Relaxed structures from a DFT study of a neutral Sn atom on Si's site in clean Si(001)-2×1, calculated in a cell of four dimers

They can include metastable forms and reference structures, such as a clean host or a free molecule. Learned potentials proposed many of the starting structures, and made any amorphous part.

A slab (H16Si111Sn), relaxed in r2SCAN+rVV10 with the first 32 atoms held:
128
Lattice="10.8716 0 0 0 10.8716 0 0 0 32.5" pbc="T T F"
H 3.276 0.558 6
H 8.711 0.558 6
H 4.878 2.16 6
H 10.314 2.16 6
H 0.558 3.276 6
H 5.994 3.276 6
H 2.16 4.878 6
H 7.596 4.878 6
H 3.276 5.994 6
H 8.711 5.994 6
H 4.878 7.596 6
H 10.314 7.596 6
H 0.558 8.711 6
H 5.994 8.711 6
H 2.16 10.314 6
H 7.596 10.314 6
Si 4.077 1.359 6.968
Si 9.513 1.359 6.968
Si 1.359 4.077 6.968
Si 6.795 4.077 6.968
Si 4.077 6.795 6.968
Si 9.513 6.795 6.968
Si 1.359 9.513 6.968
Si 6.795 9.513 6.968
Si 0 0 8.327
Si 5.436 0 8.327
Si 2.718 2.718 8.327
Si 8.154 2.718 8.327
Si 0 5.436 8.327
Si 5.436 5.436 8.327
Si 2.718 8.154 8.327
Si 8.154 8.154 8.327
Si 1.359 1.359 9.68
Si 6.795 1.359 9.687
Si 4.077 4.077 9.687
Si 9.512 4.077 9.68
Si 1.359 6.795 9.687
Si 6.795 6.795 9.68
Si 4.077 9.512 9.68
Si 9.513 9.513 9.687
Si 2.718 0 11.035
Si 8.154 0 11.048
Si 0 2.718 11.035
Si 5.436 2.717 11.048
Si 2.717 5.436 11.048
Si 8.154 5.436 11.035
Si 0 8.154 11.048
Si 5.436 8.154 11.035
Si 4.072 1.353 12.4
Si 9.518 1.364 12.399
Si 1.353 4.072 12.4
Si 6.8 4.082 12.399
Si 4.081 6.8 12.4
Si 9.508 6.79 12.4
Si 1.364 9.518 12.399
Si 6.79 9.508 12.4
Si 0.006 0.006 13.758
Si 2.707 2.707 13.757
Si 8.166 2.728 13.758
Si 5.44 5.44 13.757
Si 10.866 5.43 13.759
Si 8.144 8.144 13.758
Si 2.728 8.166 13.758
Si 5.43 10.866 13.759
Si 1.356 1.356 15.14
Si 6.799 1.362 15.091
Si 4.073 4.072 15.091
Si 9.516 4.08 15.142
Si 1.362 6.799 15.092
Si 6.791 6.791 15.138
Si 4.079 9.516 15.142
Si 9.51 9.511 15.093
Si 8.154 0.001 16.442
Si 5.437 2.718 16.439
Si 2.718 5.437 16.439
Si 0 8.154 16.442
Si 2.717 0.001 16.511
Si 0.002 2.717 16.511
Si 8.151 5.436 16.508
Si 5.436 8.151 16.508
Si 9.485 1.337 17.836
Si 4.105 1.386 17.833
Si 1.387 4.104 17.833
Si 6.767 4.053 17.834
Si 4.054 6.766 17.834
Si 9.532 6.822 17.832
Si 1.335 9.486 17.836
Si 6.821 9.533 17.832
Si 5.46 0.017 19.187
Si 8.097 2.671 19.194
Si 2.782 2.781 19.191
Si 5.415 5.414 19.199
Si 0.017 5.459 19.185
Si 2.671 8.097 19.192
Si 8.202 8.204 19.199
Si 10.846 10.847 19.19
Si 1.382 1.383 20.416
Si 9.491 4.067 20.442
Si 4.067 9.489 20.441
Si 6.811 6.81 20.454
Si 6.774 1.335 20.649
Si 1.334 6.773 20.646
Si 4.104 4.1 20.673
Si 9.527 9.531 20.659
Si 2.715 0.005 21.75
Si 0.008 2.718 21.752
Si 8.152 5.434 21.796
Si 5.434 8.152 21.795
Si 10.868 8.146 22.049
Si 8.146 -0.001 22.055
Si 5.439 2.698 22.062
Si 2.699 5.436 22.055
Si 3.923 1.346 23.298
Si 9.535 1.491 23.283
Si 1.352 3.925 23.3
Si 7.013 3.977 23.293
Si 9.361 6.822 23.335
Si 3.977 7.007 23.289
Si 6.817 9.365 23.337
Si 1.485 9.533 23.28
Si 0.709 0.709 24.017
Si 10.166 4.743 24.032
Si 4.729 10.154 24.027
Sn 6.142 6.141 24.345
Si 3.104 8.638 24.749
Si 2.278 2.276 24.759
Si 8.653 3.117 24.753
Si 7.951 7.953 24.907

A slab (H16Si111Sn), relaxed in r2SCAN+rVV10 with the first 32 atoms held:
128
Lattice="10.8716 0 0 0 10.8716 0 0 0 32.5" pbc="T T F"
H 3.276 0.558 6
H 8.711 0.558 6
H 4.878 2.16 6
H 10.314 2.16 6
H 0.558 3.276 6
H 5.994 3.276 6
H 2.16 4.878 6
H 7.596 4.878 6
H 3.276 5.994 6
H 8.711 5.994 6
H 4.878 7.596 6
H 10.314 7.596 6
H 0.558 8.711 6
H 5.994 8.711 6
H 2.16 10.314 6
H 7.596 10.314 6
Si 4.077 1.359 6.968
Si 9.513 1.359 6.968
Si 1.359 4.077 6.968
Si 6.795 4.077 6.968
Si 4.077 6.795 6.968
Si 9.513 6.795 6.968
Si 1.359 9.513 6.968
Si 6.795 9.513 6.968
Si 0 0 8.327
Si 5.436 0 8.327
Si 2.718 2.718 8.327
Si 8.154 2.718 8.327
Si 0 5.436 8.327
Si 5.436 5.436 8.327
Si 2.718 8.154 8.327
Si 8.154 8.154 8.327
Si 1.359 1.359 9.68
Si 6.795 1.359 9.687
Si 4.077 4.077 9.687
Si 9.513 4.077 9.681
Si 1.359 6.795 9.687
Si 6.795 6.795 9.68
Si 4.077 9.513 9.681
Si 9.513 9.513 9.687
Si 2.718 0 11.035
Si 8.154 0 11.047
Si 0 2.718 11.035
Si 5.436 2.717 11.047
Si 2.718 5.436 11.047
Si 8.153 5.437 11.036
Si 0 8.154 11.047
Si 5.436 8.153 11.036
Si 4.071 1.354 12.4
Si 9.518 1.365 12.399
Si 1.354 4.071 12.4
Si 6.799 4.082 12.399
Si 4.082 6.799 12.4
Si 9.507 6.791 12.4
Si 1.365 9.518 12.399
Si 6.791 9.507 12.4
Si 0.012 0.012 13.757
Si 2.712 2.713 13.759
Si 8.159 2.724 13.758
Si 5.444 5.444 13.758
Si 10.86 5.425 13.757
Si 2.724 8.159 13.758
Si 8.15 8.15 13.76
Si 5.425 10.86 13.757
Si 1.362 1.362 15.141
Si 6.79 1.356 15.09
Si 4.079 4.079 15.097
Si 9.509 4.074 15.14
Si 1.356 6.791 15.09
Si 6.797 6.797 15.136
Si 4.075 9.509 15.14
Si 9.519 9.52 15.095
Si 8.153 0.005 16.441
Si 5.436 2.714 16.444
Si 2.714 5.437 16.444
Si 0.004 8.153 16.441
Si 2.719 0 16.509
Si 0.001 2.719 16.509
Si 8.151 5.436 16.506
Si 5.437 8.15 16.506
Si 9.485 1.341 17.835
Si 4.103 1.379 17.839
Si 1.38 4.103 17.838
Si 6.768 4.053 17.833
Si 4.053 6.768 17.833
Si 9.535 6.821 17.827
Si 1.341 9.484 17.835
Si 6.822 9.535 17.827
Si 5.493 0.04 19.192
Si 2.742 2.743 19.193
Si 8.131 2.708 19.199
Si 5.378 5.378 19.193
Si 0.041 5.492 19.192
Si 2.708 8.131 19.199
Si 8.176 8.176 19.187
Si 10.815 10.814 19.18
Si 1.333 1.337 20.42
Si 6.774 6.778 20.429
Si 9.516 4.12 20.461
Si 4.116 9.52 20.461
Si 6.814 1.374 20.645
Si 1.376 6.813 20.645
Si 4.057 4.056 20.667
Si 9.494 9.493 20.65
Si 2.711 0.001 21.76
Si 10.868 2.715 21.761
Si 8.12 5.457 21.799
Si 5.451 8.123 21.799
Si 8.163 0.009 22.044
Si 5.441 2.701 22.05
Si 0.011 8.161 22.044
Si 2.702 5.439 22.05
Si 4.074 1.206 23.299
Si 9.682 1.336 23.307
Si 1.209 4.07 23.298
Si 6.81 4.168 23.311
Si 9.523 6.676 23.301
Si 4.173 6.804 23.313
Si 6.68 9.518 23.299
Si 1.342 9.679 23.304
Si 2.015 2.011 24.042
Si 8.874 3.391 23.998
Si 3.397 8.868 23.997
Si 7.541 7.535 24.136
Si 10.416 4.983 24.728
Si 4.988 10.411 24.727
Si 0.444 0.438 24.776
Sn 5.802 5.795 25.188

A slab (H16Si111Sn), relaxed in r2SCAN+rVV10 with the first 32 atoms held:
128
Lattice="10.8716 0 0 0 10.8716 0 0 0 32.5" pbc="T T F"
H 3.276 0.558 6
H 8.711 0.558 6
H 4.878 2.16 6
H 10.314 2.16 6
H 0.558 3.276 6
H 5.994 3.276 6
H 2.16 4.878 6
H 7.596 4.878 6
H 3.276 5.994 6
H 8.711 5.994 6
H 4.878 7.596 6
H 10.314 7.596 6
H 0.558 8.711 6
H 5.994 8.711 6
H 2.16 10.314 6
H 7.596 10.314 6
Si 4.077 1.359 6.968
Si 9.513 1.359 6.968
Si 1.359 4.077 6.968
Si 6.795 4.077 6.968
Si 4.077 6.795 6.968
Si 9.513 6.795 6.968
Si 1.359 9.513 6.968
Si 6.795 9.513 6.968
Si 0 0 8.327
Si 5.436 0 8.327
Si 2.718 2.718 8.327
Si 8.154 2.718 8.327
Si 0 5.436 8.327
Si 5.436 5.436 8.327
Si 2.718 8.154 8.327
Si 8.154 8.154 8.327
Si 1.359 1.359 9.68
Si 6.795 1.359 9.687
Si 4.077 4.077 9.687
Si 9.512 4.077 9.68
Si 1.359 6.795 9.687
Si 6.795 6.795 9.68
Si 4.077 9.513 9.68
Si 9.513 9.513 9.688
Si 2.717 0 11.034
Si 8.154 0 11.048
Si 0 2.718 11.035
Si 5.435 2.717 11.048
Si 2.718 5.436 11.048
Si 8.154 5.436 11.035
Si 0 8.153 11.048
Si 5.436 8.154 11.035
Si 4.07 1.352 12.4
Si 9.519 1.365 12.399
Si 1.353 4.072 12.4
Si 6.8 4.082 12.397
Si 4.083 6.801 12.399
Si 9.508 6.789 12.401
Si 1.364 9.518 12.4
Si 6.789 9.508 12.4
Si 0.006 0.006 13.758
Si 2.705 2.706 13.758
Si 8.164 2.73 13.756
Si 5.443 5.441 13.756
Si 10.867 5.43 13.76
Si 8.142 8.144 13.758
Si 2.729 8.165 13.758
Si 5.429 10.865 13.759
Si 1.354 1.355 15.143
Si 6.797 1.364 15.09
Si 4.073 4.074 15.088
Si 9.515 4.08 15.142
Si 1.364 6.799 15.093
Si 6.794 6.789 15.14
Si 4.08 9.513 15.144
Si 9.509 9.512 15.092
Si 8.151 0.003 16.439
Si 5.437 2.723 16.436
Si 2.718 5.433 16.439
Si 0 8.157 16.439
Si 2.718 0 16.511
Si 10.866 2.715 16.511
Si 8.159 5.441 16.513
Si 5.435 8.145 16.509
Si 9.478 1.334 17.84
Si 4.106 1.389 17.827
Si 1.379 4.102 17.829
Si 6.771 4.056 17.831
Si 4.052 6.76 17.838
Si 9.546 6.825 17.84
Si 1.331 9.487 17.835
Si 6.825 9.528 17.826
Si 5.461 0.014 19.172
Si 8.095 2.676 19.198
Si 2.768 2.773 19.181
Si 5.424 5.412 19.201
Si 0.028 5.459 19.199
Si 2.659 8.09 19.188
Si 8.216 8.214 19.199
Si 10.84 10.846 19.195
Si 1.364 1.388 20.426
Si 9.478 4.083 20.447
Si 6.817 6.829 20.446
Si 4.048 9.497 20.415
Si 6.778 1.32 20.641
Si 4.09 4.094 20.65
Si 1.348 6.77 20.674
Si 9.539 9.532 20.682
Si 2.673 10.84 21.746
Si 0.001 2.744 21.758
Si 8.168 5.483 21.791
Si 5.438 8.187 21.757
Si 5.341 2.61 22.005
Si 8.168 0.028 22.071
Si 2.75 5.442 22.071
Si 0.003 8.137 22.088
Si 3.863 1.307 23.285
Si 9.598 1.488 23.31
Si 1.375 3.939 23.292
Si 4.115 6.971 23.301
Si 6.799 9.4 23.302
Si 1.535 9.459 23.321
Si 9.371 6.8 23.353
Sn 6.928 3.933 23.545
Si 0.772 0.656 24.011
Si 4.719 10.151 24.041
Si 10.211 4.733 24.086
Si 6.151 6.26 24.176
Si 2.276 2.276 24.762
Si 7.759 7.822 24.795
Si 3.172 8.568 24.783
Si 8.877 3.033 24.992

A slab (H16Si111Sn), relaxed in r2SCAN+rVV10 with the first 32 atoms held:
128
Lattice="10.8716 0 0 0 10.8716 0 0 0 32.5" pbc="T T F"
H 3.276 0.558 6
H 8.711 0.558 6
H 4.878 2.16 6
H 10.314 2.16 6
H 0.558 3.276 6
H 5.994 3.276 6
H 2.16 4.878 6
H 7.596 4.878 6
H 3.276 5.994 6
H 8.711 5.994 6
H 4.878 7.596 6
H 10.314 7.596 6
H 0.558 8.711 6
H 5.994 8.711 6
H 2.16 10.314 6
H 7.596 10.314 6
Si 4.077 1.359 6.968
Si 9.513 1.359 6.968
Si 1.359 4.077 6.968
Si 6.795 4.077 6.968
Si 4.077 6.795 6.968
Si 9.513 6.795 6.968
Si 1.359 9.513 6.968
Si 6.795 9.513 6.968
Si 0 0 8.327
Si 5.436 0 8.327
Si 2.718 2.718 8.327
Si 8.154 2.718 8.327
Si 0 5.436 8.327
Si 5.436 5.436 8.327
Si 2.718 8.154 8.327
Si 8.154 8.154 8.327
Si 1.359 1.359 9.68
Si 6.795 1.359 9.687
Si 4.077 4.077 9.687
Si 9.513 4.077 9.68
Si 1.359 6.795 9.688
Si 6.795 6.795 9.68
Si 4.077 9.513 9.68
Si 9.512 9.513 9.687
Si 2.717 0 11.034
Si 8.154 0 11.048
Si 0.001 2.718 11.035
Si 5.435 2.717 11.048
Si 2.718 5.436 11.048
Si 8.154 5.436 11.035
Si 0 8.154 11.048
Si 5.436 8.154 11.035
Si 4.07 1.352 12.4
Si 9.519 1.365 12.399
Si 1.354 4.071 12.4
Si 6.799 4.082 12.397
Si 4.083 6.801 12.399
Si 9.507 6.79 12.401
Si 1.364 9.518 12.399
Si 6.79 9.507 12.4
Si 0.011 0.012 13.758
Si 2.711 2.711 13.759
Si 8.159 2.725 13.756
Si 5.448 5.446 13.756
Si 10.862 5.424 13.758
Si 8.148 8.149 13.76
Si 2.724 8.16 13.758
Si 5.424 10.859 13.757
Si 1.36 1.362 15.144
Si 6.792 1.355 15.087
Si 4.082 4.08 15.089
Si 9.507 4.076 15.14
Si 1.358 6.791 15.092
Si 6.798 6.797 15.142
Si 4.073 9.508 15.143
Si 9.517 9.518 15.093
Si 8.151 0.001 16.439
Si 5.441 2.719 16.436
Si 2.72 5.433 16.439
Si 0.002 8.154 16.439
Si 2.718 0 16.511
Si 10.863 2.717 16.509
Si 8.159 5.441 16.513
Si 5.433 8.148 16.511
Si 9.478 1.334 17.838
Si 4.107 1.388 17.827
Si 1.375 4.107 17.826
Si 6.774 4.053 17.831
Si 4.053 6.76 17.841
Si 9.543 6.828 17.84
Si 1.333 9.485 17.835
Si 6.82 9.533 17.828
Si 5.491 0.049 19.181
Si 2.732 2.743 19.172
Si 8.13 2.706 19.201
Si 5.394 5.376 19.198
Si 0.06 5.497 19.199
Si 2.692 8.123 19.195
Si 8.177 8.182 19.198
Si 10.808 10.812 19.188
Si 1.342 1.332 20.414
Si 9.545 4.101 20.446
Si 6.799 6.762 20.447
Si 4.104 9.52 20.426
Si 6.812 1.371 20.65
Si 4.038 4.059 20.641
Si 1.379 6.82 20.682
Si 9.488 9.501 20.674
Si 2.684 10.829 21.746
Si 0.031 2.722 21.756
Si 8.199 5.453 21.791
Si 5.46 8.156 21.758
Si 5.328 2.621 22.005
Si 8.161 0.031 22.071
Si 2.747 5.45 22.071
Si 10.856 8.156 22.087
Si 4.027 1.142 23.286
Si 9.691 1.395 23.3
Si 1.248 4.078 23.301
Si 4.208 6.878 23.311
Si 6.658 9.527 23.291
Si 1.307 9.686 23.32
Si 9.521 6.651 23.354
Sn 6.653 4.208 23.543
Si 2 1.997 24.04
Si 3.375 8.922 24.011
Si 7.454 7.491 24.084
Si 8.979 3.43 24.175
Si 0.416 0.451 24.783
Si 10.542 5.038 24.794
Si 4.995 10.426 24.763
Si 5.753 6.157 24.992

A slab (H16Si111Sn), relaxed in r2SCAN+rVV10 with the first 32 atoms held:
128
Lattice="10.8716 0 0 0 10.8716 0 0 0 32.5" pbc="T T F"
H 3.276 0.558 6
H 8.711 0.558 6
H 4.878 2.16 6
H 10.314 2.16 6
H 0.558 3.276 6
H 5.994 3.276 6
H 2.16 4.878 6
H 7.596 4.878 6
H 3.276 5.994 6
H 8.711 5.994 6
H 4.878 7.596 6
H 10.314 7.596 6
H 0.558 8.711 6
H 5.994 8.711 6
H 2.16 10.314 6
H 7.596 10.314 6
Si 4.077 1.359 6.968
Si 9.513 1.359 6.968
Si 1.359 4.077 6.968
Si 6.795 4.077 6.968
Si 4.077 6.795 6.968
Si 9.513 6.795 6.968
Si 1.359 9.513 6.968
Si 6.795 9.513 6.968
Si 0 0 8.327
Si 5.436 0 8.327
Si 2.718 2.718 8.327
Si 8.154 2.718 8.327
Si 0 5.436 8.327
Si 5.436 5.436 8.327
Si 2.718 8.154 8.327
Si 8.154 8.154 8.327
Si 1.359 1.359 9.681
Si 6.795 1.358 9.686
Si 4.076 4.078 9.686
Si 9.512 4.077 9.681
Si 1.359 6.795 9.687
Si 6.795 6.795 9.681
Si 4.077 9.513 9.681
Si 9.513 9.513 9.687
Si 2.718 0 11.036
Si 8.154 0 11.048
Si 0 2.718 11.036
Si 5.436 2.718 11.043
Si 2.718 5.436 11.048
Si 8.154 5.436 11.036
Si 0 8.154 11.047
Si 5.436 8.154 11.036
Si 4.074 1.356 12.397
Si 9.518 1.364 12.401
Si 1.353 4.072 12.401
Si 6.798 4.08 12.397
Si 4.082 6.8 12.4
Si 9.508 6.79 12.4
Si 1.364 9.517 12.4
Si 6.79 9.507 12.4
Si 0.006 0.004 13.76
Si 2.71 2.708 13.757
Si 8.162 2.727 13.757
Si 5.44 5.438 13.757
Si 10.866 5.432 13.76
Si 8.144 8.143 13.759
Si 2.728 8.164 13.759
Si 5.431 10.87 13.757
Si 1.361 1.355 15.137
Si 6.801 1.36 15.096
Si 4.071 4.076 15.096
Si 9.511 4.081 15.137
Si 1.363 6.799 15.096
Si 6.793 6.786 15.137
Si 4.079 9.521 15.137
Si 9.509 9.509 15.096
Si 5.436 2.718 16.439
Si 2.716 5.438 16.45
Si 0 8.154 16.446
Si 8.156 10.87 16.45
Si 2.717 -0.001 16.513
Si 0 2.718 16.496
Si 8.155 5.437 16.513
Si 5.436 8.154 16.493
Si 9.504 1.335 17.831
Si 4.104 1.385 17.833
Si 1.368 4.101 17.831
Si 6.768 4.05 17.833
Si 4.051 6.789 17.828
Si 9.541 6.82 17.842
Si 1.331 9.487 17.842
Si 6.821 9.518 17.829
Si 5.454 0 19.174
Si 8.118 2.668 19.179
Si 2.754 2.767 19.179
Si 5.417 5.436 19.174
Si 0.018 5.458 19.209
Si 2.658 8.104 19.207
Si 8.213 8.203 19.207
Si 10.853 10.849 19.209
Si 1.387 1.373 20.46
Si 9.483 4.064 20.46
Si 6.821 6.806 20.454
Si 4.049 9.502 20.453
Si 6.846 1.264 20.59
Si 4.026 4.171 20.589
Si 1.329 6.783 20.683
Si 9.543 9.525 20.683
Si -0.001 2.718 21.773
Si 8.17 5.456 21.821
Si 5.435 8.154 21.759
Si 2.7 10.851 21.82
Si 2.71 5.442 22.067
Si 0 8.154 22.088
Si 8.162 10.865 22.067
Sn 5.436 2.718 22.171
Si 9.525 1.508 23.308
Si 1.348 3.927 23.308
Si 9.361 6.841 23.35
Si 4.127 6.911 23.297
Si 6.745 9.394 23.297
Si 1.512 9.466 23.35
Si 3.78 1.284 23.498
Si 7.093 4.15 23.498
Si 0.678 0.655 24.076
Si 10.195 4.78 24.076
Si 6.207 6.192 24.122
Si 4.665 10.113 24.122
Si 7.726 7.817 24.786
Si 3.146 8.488 24.787
Si 2.143 2.28 24.87
Si 8.731 3.155 24.871

A slab (H16Si111Sn), relaxed in r2SCAN+rVV10 with the first 32 atoms held:
128
Lattice="10.8716 0 0 0 10.8716 0 0 0 32.5" pbc="T T F"
H 3.276 0.558 6
H 8.711 0.558 6
H 4.878 2.16 6
H 10.314 2.16 6
H 0.558 3.276 6
H 5.994 3.276 6
H 2.16 4.878 6
H 7.596 4.878 6
H 3.276 5.994 6
H 8.711 5.994 6
H 4.878 7.596 6
H 10.314 7.596 6
H 0.558 8.711 6
H 5.994 8.711 6
H 2.16 10.314 6
H 7.596 10.314 6
Si 4.077 1.359 6.968
Si 9.513 1.359 6.968
Si 1.359 4.077 6.968
Si 6.795 4.077 6.968
Si 4.077 6.795 6.968
Si 9.513 6.795 6.968
Si 1.359 9.513 6.968
Si 6.795 9.513 6.968
Si 0 0 8.327
Si 5.436 0 8.327
Si 2.718 2.718 8.327
Si 8.154 2.718 8.327
Si 0 5.436 8.327
Si 5.436 5.436 8.327
Si 2.718 8.154 8.327
Si 8.154 8.154 8.327
Si 1.359 1.359 9.681
Si 6.796 1.358 9.686
Si 4.076 4.077 9.686
Si 9.513 4.077 9.681
Si 1.359 6.795 9.687
Si 6.795 6.794 9.681
Si 4.077 9.513 9.681
Si 9.513 9.513 9.687
Si 2.718 0 11.036
Si 8.154 0 11.048
Si 0 2.718 11.036
Si 5.436 2.718 11.043
Si 2.718 5.436 11.048
Si 8.154 5.436 11.036
Si 0 8.154 11.047
Si 5.436 8.154 11.036
Si 4.074 1.356 12.397
Si 9.518 1.364 12.4
Si 1.354 4.072 12.4
Si 6.797 4.08 12.397
Si 4.082 6.8 12.401
Si 9.508 6.79 12.4
Si 1.364 9.517 12.4
Si 6.79 9.507 12.4
Si 0.011 0.01 13.759
Si 2.716 2.713 13.757
Si 8.156 2.722 13.757
Si 5.445 5.444 13.757
Si 10.861 5.426 13.759
Si 8.149 8.148 13.76
Si 2.722 8.159 13.76
Si 5.426 10.863 13.757
Si 1.368 1.361 15.136
Si 6.794 1.353 15.096
Si 4.078 4.083 15.096
Si 9.504 4.075 15.137
Si 1.355 6.791 15.096
Si 6.799 6.793 15.137
Si 4.073 9.514 15.137
Si 9.517 9.516 15.096
Si 5.436 2.718 16.439
Si 2.716 5.438 16.45
Si 0 8.154 16.446
Si 8.156 10.869 16.45
Si 0 2.718 16.493
Si 8.155 5.437 16.513
Si 5.436 8.154 16.496
Si 2.717 10.87 16.513
Si 9.507 1.333 17.829
Si 4.103 1.386 17.833
Si 6.768 4.05 17.833
Si 1.365 4.103 17.828
Si 4.053 6.786 17.831
Si 9.538 6.823 17.842
Si 1.334 9.485 17.842
Si 6.819 9.522 17.831
Si 5.485 0.036 19.179
Si 2.718 2.736 19.174
Si 8.154 2.7 19.174
Si 5.387 5.4 19.179
Si 0.05 5.495 19.207
Si 2.696 8.135 19.209
Si 8.176 8.172 19.209
Si 10.822 10.812 19.207
Si 1.348 1.332 20.454
Si 9.523 4.105 20.453
Si 6.781 6.766 20.46
Si 4.09 9.542 20.459
Si 6.889 1.308 20.589
Si 3.983 4.127 20.59
Si 1.371 6.825 20.683
Si 9.501 9.482 20.683
Si -0.001 2.718 21.759
Si 8.174 5.453 21.821
Si 5.435 8.154 21.772
Si 2.697 10.855 21.821
Si 2.711 5.444 22.067
Si 0 8.153 22.088
Si 8.161 10.863 22.067
Sn 5.436 2.718 22.171
Si 9.63 1.408 23.297
Si 1.242 4.026 23.297
Si 4.226 6.806 23.308
Si 6.646 9.5 23.307
Si 9.56 6.642 23.351
Si 1.313 9.665 23.35
Si 4.004 1.06 23.499
Si 6.869 4.375 23.498
Si 1.962 1.946 24.121
Si 8.912 3.489 24.122
Si 7.5 7.475 24.076
Si 3.374 8.832 24.076
Si 0.336 0.428 24.786
Si 10.537 5.007 24.787
Si 5.873 6.012 24.871
Si 5 10.294 24.871

A slab (H16Si111Sn), relaxed in r2SCAN+rVV10 with the first 32 atoms held:
128
Lattice="10.8716 0 0 0 10.8716 0 0 0 32.5" pbc="T T F"
H 3.276 0.558 6
H 8.711 0.558 6
H 4.878 2.16 6
H 10.314 2.16 6
H 0.558 3.276 6
H 5.994 3.276 6
H 2.16 4.878 6
H 7.596 4.878 6
H 3.276 5.994 6
H 8.711 5.994 6
H 4.878 7.596 6
H 10.314 7.596 6
H 0.558 8.711 6
H 5.994 8.711 6
H 2.16 10.314 6
H 7.596 10.314 6
Si 4.077 1.359 6.968
Si 9.513 1.359 6.968
Si 1.359 4.077 6.968
Si 6.795 4.077 6.968
Si 4.077 6.795 6.968
Si 9.513 6.795 6.968
Si 1.359 9.513 6.968
Si 6.795 9.513 6.968
Si 0 0 8.327
Si 5.436 0 8.327
Si 2.718 2.718 8.327
Si 8.154 2.718 8.327
Si 0 5.436 8.327
Si 5.436 5.436 8.327
Si 2.718 8.154 8.327
Si 8.154 8.154 8.327
Si 1.359 1.359 9.679
Si 6.795 1.359 9.688
Si 4.077 4.077 9.688
Si 9.513 4.076 9.679
Si 1.359 6.795 9.688
Si 6.794 6.796 9.679
Si 4.077 9.513 9.679
Si 9.513 9.512 9.688
Si 2.718 0 11.033
Si 8.154 0 11.049
Si 0 2.717 11.034
Si 2.718 5.436 11.049
Si 8.154 5.436 11.03
Si 5.435 8.155 11.034
Si 5.436 2.718 11.05
Si 0 8.153 11.05
Si 4.069 1.352 12.4
Si 9.52 1.364 12.4
Si 1.353 4.07 12.399
Si 6.802 4.086 12.398
Si 4.083 6.802 12.399
Si 9.505 6.785 12.398
Si 1.366 9.519 12.4
Si 6.788 9.507 12.4
Si 0.008 0.006 13.76
Si 2.705 2.705 13.759
Si 8.168 2.734 13.755
Si 5.444 5.445 13.758
Si 10.864 5.427 13.758
Si 8.139 8.137 13.755
Si 2.731 8.166 13.759
Si 5.428 10.866 13.76
Si 1.355 1.356 15.148
Si 6.797 1.371 15.082
Si 4.074 4.075 15.085
Si 9.519 4.077 15.149
Si 1.361 6.797 15.085
Si 6.789 6.794 15.149
Si 4.081 9.515 15.148
Si 9.51 9.501 15.082
Si 8.153 0 16.414
Si 5.437 2.724 16.436
Si 2.717 5.436 16.431
Si -0.001 8.148 16.435
Si 2.718 0 16.517
Si 0.001 2.716 16.526
Si 8.154 5.436 16.514
Si 5.435 8.156 16.525
Si 9.479 1.309 17.826
Si 4.109 1.392 17.831
Si 1.4 4.106 17.839
Si 6.767 4.054 17.837
Si 4.036 6.765 17.838
Si 9.542 6.817 17.836
Si 1.328 9.479 17.831
Si 6.829 9.562 17.826
Si 5.464 0.039 19.196
Si 8.079 2.631 19.175
Si 2.788 2.773 19.202
Si 5.403 5.413 19.196
Si 0.033 5.459 19.197
Si 2.649 8.098 19.201
Si 8.23 8.24 19.174
Si 10.844 10.832 19.195
Si 1.389 1.356 20.419
Si 9.562 3.948 20.367
Si 6.742 6.928 20.365
Si 4.043 9.519 20.42
Si 6.772 1.342 20.692
Si 4.107 4.094 20.69
Si 1.331 6.776 20.69
Si 9.538 9.528 20.693
Si 2.716 0.002 21.76
Si 0.031 2.671 21.754
Si 5.403 8.206 21.754
Sn 8.151 5.439 21.879
Si 8.155 -0.001 22.083
Si 5.418 2.7 22.12
Si 2.719 5.435 22.07
Si 0.022 8.17 22.12
Si 3.873 1.364 23.318
Si 9.542 1.493 23.313
Si 1.297 3.955 23.266
Si 4.144 6.914 23.264
Si 6.771 9.376 23.315
Si 1.567 9.504 23.32
Si 6.835 3.913 23.607
Si 9.479 6.953 23.605
Si 0.729 0.685 24.044
Si 4.713 10.182 24.043
Si 10.153 4.821 24.113
Si 6.161 6.047 24.109
Si 2.228 2.317 24.752
Si 3.214 8.551 24.753
Si 8.682 3.105 24.864
Si 7.632 7.762 24.864
